Relaxed crystal structures

Cs3Cu5O4 (C2/m), relaxed in r2SCAN:
{"group": "C2/m", "cell": {"a": 7.465, "b": 11.295, "c": 6.433, "beta": 97.76}, "sites": [["Cs", "2b", 0, 0.5, 0], ["Cs", "4h", 0, 0.322, 0.5], ["Cu", "8j", 0.094, 0.115, 0.1735], ["Cu", "2c", 0, 0, 0.5], ["O", "4i", 0.2005, 0, 0.3587], ["O", "4g", 0, 0.2306, 0]]}

Cs2Cu2W3O12 (P212121), relaxed in r2SCAN+U:
{"group": "P2_12_12_1", "cell": {"a": 10.772, "b": 10.692, "c": 11.325}, "sites": [["Cs", "4a", 0.8051, 0.8172, 0.8231], ["Cs", "4a", 0.0231, 0.0398, 0.068], ["Cu", "4a", 0.3446, 0.342, 0.336], ["Cu", "4a", 0.6348, 0.6115, 0.5876], ["W", "4a", 0.1766, 0.3779, 0.0239], ["W", "4a", 0.0491, 0.1932, 0.3833], ["W", "4a", 0.3798, 0.0273, 0.2228], ["O", "4a", 0.2719, 0.2599, 0.9585], ["O", "4a", 0.018, 0.3278, 0.0107], ["O", "4a", 0.2074, 0.5184, 0.9436], ["O", "4a", 0.2225, 0.4031, 0.1704], ["O", "4a", 0.9672, 0.2669, 0.2681], ["O", "4a", 0.0395, 0.0278, 0.3533], ["O", "4a", 0.9744, 0.2337, 0.5168], ["O", "4a", 0.205, 0.2481, 0.394], ["O", "4a", 0.2844, 0.9548, 0.3323], ["O", "4a", 0.3088, 1.0018, 0.0845], ["O", "4a", 0.5276, 0.9514, 0.2301], ["O", "4a", 0.4018, 0.1898, 0.2497]]}

Cs2Cu2Mo3O12 (P212121), relaxed in r2SCAN+U:
{"group": "P2_12_12_1", "cell": {"a": 10.731, "b": 10.659, "c": 11.277}, "sites": [["Cs", "4a", 0.8055, 0.8154, 0.8243], ["Cs", "4a", 0.0225, 0.0415, 0.0669], ["Cu", "4a", 0.3439, 0.3427, 0.3364], ["Cu", "4a", 0.6355, 0.6092, 0.587], ["Mo", "4a", 0.1768, 0.3779, 0.0231], ["Mo", "4a", 0.0482, 0.194, 0.3816], ["Mo", "4a", 0.3807, 0.028, 0.224], ["O", "4a", 0.271, 0.2578, 0.9602], ["O", "4a", 0.0177, 0.3309, 0.0091], ["O", "4a", 0.2103, 0.5166, 0.9415], ["O", "4a", 0.2209, 0.4039, 0.1691], ["O", "4a", 0.9679, 0.2675, 0.2662], ["O", "4a", 0.0414, 0.0291, 0.3503], ["O", "4a", 0.9716, 0.2318, 0.5142], ["O", "4a", 0.2036, 0.2492, 0.395], ["O", "4a", 0.2868, 0.9562, 0.3347], ["O", "4a", 0.3091, 0.0009, 0.0871], ["O", "4a", 0.5286, 0.9525, 0.2312], ["O", "4a", 0.4019, 0.1902, 0.2504]]}

BiCu2O2(AsO4) (Pnma), relaxed in r2SCAN+U:
{"group": "Pnma", "cell": {"a": 12.11, "b": 5.285, "c": 7.924}, "sites": [["Bi", "4c", 0.1039, 0.25, 0.0281], ["Cu", "4c", 0.0855, 0.75, 0.6845], ["Cu", "4c", 0.0659, 0.75, 0.3156], ["As", "4c", 0.1988, 0.25, 0.4603], ["O", "8d", -0.0062, 0.0056, 0.1777], ["O", "8d", 0.1182, 0.5107, 0.4931], ["O", "4c", 0.312, 0.25, 0.5794], ["O", "4c", 0.2348, 0.25, 0.2555]]}

AgPb2Cu2V3O12 (I41/acd), relaxed in r2SCAN+U:
{"group": "I4_1/acd", "origin": 2, "cell": {"a": 12.59, "c": 13.052}, "sites": [["Ag", "8b", 0, 0.25, 0.125], ["Pb", "16e", 0.1153, 0, 0.25], ["Cu", "16c", 0, 0, 0], ["V", "8a", 0, 0.25, 0.375], ["V", "16e", 0.8665, 0, 0.25], ["O", "32g", -0.0508, 0.0502, 0.1601], ["O", "32g", 0.1496, -0.032, 0.0462], ["O", "32g", 0.0425, 0.1481, -0.0464]]}

AgPb2Cu2V3O12 (I41/a), relaxed in r2SCAN+U:
{"group": "I4_1/a", "origin": 2, "cell": {"a": 12.787, "c": 12.686}, "sites": [["Ag", "8e", 0, 0.25, 0.871], ["Pb", "16f", 0.1204, -0.0043, 0.7523], ["Cu", "8c", 0, 0, 0], ["Cu", "8d", 0, 0, 0.5], ["V", "4a", 0, 0.25, 0.125], ["V", "4b", 0, 0.25, 0.625], ["V", "16f", 0.8716, 0.9865, 0.734], ["O", "16f", -0.0534, 0.0394, -0.1706], ["O", "16f", 0.1414, -0.0372, -0.0379], ["O", "16f", 0.046, 0.1512, 0.0443], ["O", "16f", -0.0387, -0.0554, 0.6398], ["O", "16f", 0.1707, 0.0376, 0.5621], ["O", "16f", 0.0395, -0.1467, 0.4535]]}

AgPb2Cu2(AsO4)3 (I41/a), relaxed in r2SCAN:
{"group": "I4_1/a", "origin": 2, "cell": {"a": 12.795, "c": 12.681}, "sites": [["Ag", "8e", 0, 0.25, 0.8727], ["Pb", "16f", 0.1186, -0.0021, 0.754], ["Cu", "8c", 0, 0, 0], ["Cu", "8d", 0, 0, 0.5], ["As", "4a", 0, 0.25, 0.125], ["As", "4b", 0, 0.25, 0.625], ["As", "16f", 0.8712, 0.9879, 0.7321], ["O", "16f", -0.0542, 0.037, -0.1708], ["O", "16f", 0.142, -0.0416, -0.0342], ["O", "16f", 0.0476, 0.1555, 0.0421], ["O", "16f", -0.0422, -0.0554, 0.6384], ["O", "16f", 0.1713, 0.0371, 0.5648], ["O", "16f", 0.0415, -0.1516, 0.4566]]}

Sr2AgCu2V3O12 (I41/a), relaxed in r2SCAN:
{"group": "I4_1/a", "origin": 2, "cell": {"a": 12.719, "c": 12.595}, "sites": [["Ag", "8e", 0, 0.25, 0.8721], ["Sr", "16f", 0.119, -0.0025, 0.7539], ["Cu", "8c", 0, 0, 0], ["Cu", "8d", 0, 0, 0.5], ["V", "4a", 0, 0.25, 0.125], ["V", "4b", 0, 0.25, 0.625], ["V", "16f", 0.8699, 0.9859, 0.7332], ["O", "16f", -0.0551, 0.0402, -0.1717], ["O", "16f", 0.1413, -0.0355, -0.0399], ["O", "16f", 0.0462, 0.1508, 0.0437], ["O", "16f", -0.038, -0.055, 0.6393], ["O", "16f", 0.1717, 0.0358, 0.5639], ["O", "16f", 0.0429, -0.1475, 0.4543]]}

AgCu2Cd2V3O12 (I41/a), relaxed in r2SCAN:
{"group": "I4_1/a", "origin": 2, "cell": {"a": 12.257, "c": 12.586}, "sites": [["Ag", "8e", 0, 0.25, 0.872], ["Cd", "16f", 0.1225, -0.002, 0.7513], ["Cu", "8c", 0, 0, 0], ["Cu", "8d", 0, 0, 0.5], ["V", "4a", 0, 0.25, 0.125], ["V", "4b", 0, 0.25, 0.625], ["V", "16f", 0.8724, 0.9899, 0.7324], ["O", "16f", -0.0431, 0.0467, -0.176], ["O", "16f", 0.1421, -0.0395, -0.0434], ["O", "16f", 0.0581, 0.1517, 0.0439], ["O", "16f", -0.0392, -0.0595, 0.6376], ["O", "16f", 0.1688, 0.0289, 0.5688], ["O", "16f", 0.0514, -0.1463, 0.453]]}

Sr2AgCu2V3O12 (I41/a), relaxed in r2SCAN+U:
{"group": "I4_1/a", "origin": 2, "cell": {"a": 12.737, "c": 12.599}, "sites": [["Ag", "8e", 0, 0.25, 0.8721], ["Sr", "16f", 0.1191, -0.0027, 0.7534], ["Cu", "8c", 0, 0, 0], ["Cu", "8d", 0, 0, 0.5], ["V", "4a", 0, 0.25, 0.125], ["V", "4b", 0, 0.25, 0.625], ["V", "16f", 0.87, 0.9867, 0.7341], ["O", "16f", -0.0544, 0.0403, -0.171], ["O", "16f", 0.1419, -0.0359, -0.0402], ["O", "16f", 0.0472, 0.1516, 0.0437], ["O", "16f", -0.0386, -0.0545, 0.6402], ["O", "16f", 0.1711, 0.0358, 0.5628], ["O", "16f", 0.0441, -0.1483, 0.4543]]}

Sr2AgCu2V3O12 (C2/c), relaxed in r2SCAN+U:
{"group": "C2/c", "cell": {"a": 12.154, "b": 14.198, "c": 6.803, "beta": 112.86}, "sites": [["Sr", "4b", 0, 0.5, 0], ["Sr", "4e", 0, 0.2681, 0.25], ["Ag", "4e", 0, 0.9834, 0.25], ["Cu", "8f", 0.2834, 0.657, 0.3817], ["V", "4e", 0, 0.7232, 0.25], ["V", "8f", 0.2281, 0.8993, 0.1155], ["O", "8f", 0.4464, 0.7072, 0.5291], ["O", "8f", 0.1048, 0.6469, 0.2262], ["O", "8f", 0.3191, 0.6656, 0.1183], ["O", "8f", 0.1235, 0.424, 0.3264], ["O", "8f", 0.2266, 0.8393, 0.3336], ["O", "8f", 0.3484, 0.5025, 0.4192]]}

Sr2AgCu2V3O12 (Fddd), relaxed in r2SCAN+U:
{"group": "Fddd", "origin": 2, "cell": {"a": 18.214, "b": 17.941, "c": 12.47}, "sites": [["Ag", "8a", 0.125, 0.125, 0.125], ["Ag", "8b", 0.125, 0.125, 0.625], ["Sr", "32h", 0.0628, -0.0583, 0.2549], ["Cu", "16c", 0, 0, 0], ["Cu", "16d", 0, 0, 0.5], ["V", "16g", 0.125, 0.125, 0.3859], ["V", "32h", -0.057, 0.0705, 0.2547], ["O", "32h", 0.007, 0.0505, 0.1603], ["O", "32h", 0.0549, -0.0867, 0.0504], ["O", "32h", 0.1, 0.0532, -0.0542], ["O", "32h", -0.0406, 0.0045, 0.3528], ["O", "32h", 0.1072, -0.063, 0.4529], ["O", "32h", -0.0504, -0.0982, 0.5338]]}

Sr2AgCu2V3O12 (C2/c), relaxed in r2SCAN+U:
{"group": "C2/c", "cell": {"a": 12.368, "b": 18.149, "c": 10.834, "beta": 122.74}, "sites": [["Ag", "4e", 0, 0.8794, 0.25], ["Ag", "4e", 0, 0.3674, 0.25], ["Sr", "8f", 0.0624, 0.6884, 0.1217], ["Sr", "8f", 0.6884, 0.558, 0.3752], ["Cu", "4a", 0, 0, 0], ["Cu", "4b", 0, 0.5, 0], ["Cu", "4c", 0.25, 0.25, 0], ["Cu", "4d", 0.25, 0.25, 0.5], ["V", "8f", 0.7447, 0.8644, 0.2436], ["V", "8f", 0.8201, 0.5576, 0.1377], ["V", "8f", 0.4439, 0.6796, 0.3865], ["O", "8f", 0.9121, 0.7979, 0.0174], ["O", "8f", 0.8601, 0.6448, 0.1219], ["O", "8f", 0.8006, 0.7915, 0.1888], ["O", "8f", 0.0559, 0.7553, 0.9128], ["O", "8f", 0.3074, 0.6839, 0.2165], ["O", "8f", 0.2445, 0.6576, 0.9015], ["O", "8f", 0.8932, 0.5047, 0.5867], ["O", "8f", 0.8668, 0.5528, 0.3211], ["O", "8f", 0.0922, 0.6139, 0.6075], ["O", "8f", 0.6593, 0.4603, 0.5188], ["O", "8f", 0.4958, 0.5886, 0.3917], ["O", "8f", 0.342, 0.4382, 0.2748]]}
